Relaxed crystal structures

Ta4Ni3PtB4 (Pm), relaxed in r2SCAN:
{"group": "Pm", "cell": {"a": 5.93, "b": 3.346, "c": 6.845, "beta": 90.46}, "sites": [["Ta", "1a", 0.029, 0, 0.179], ["Ta", "1b", 0.4795, 0.5, 0.6833], ["Ta", "1b", 0.9682, 0.5, 0.8323], ["Ta", "1a", 0.5356, 0, 0.3211], ["Pt", "1a", 0.1434, 0, 0.5613], ["Ni", "1b", 0.3618, 0.5, 0.057], ["Ni", "1b", 0.8454, 0.5, 0.4422], ["Ni", "1a", 0.6419, 0, 0.9474], ["B", "1a", 0.7565, 0, 0.6308], ["B", "1b", 0.7411, 0.5, 0.1285], ["B", "1b", 0.256, 0.5, 0.3591], ["B", "1a", 0.267, 0, 0.8894]]}
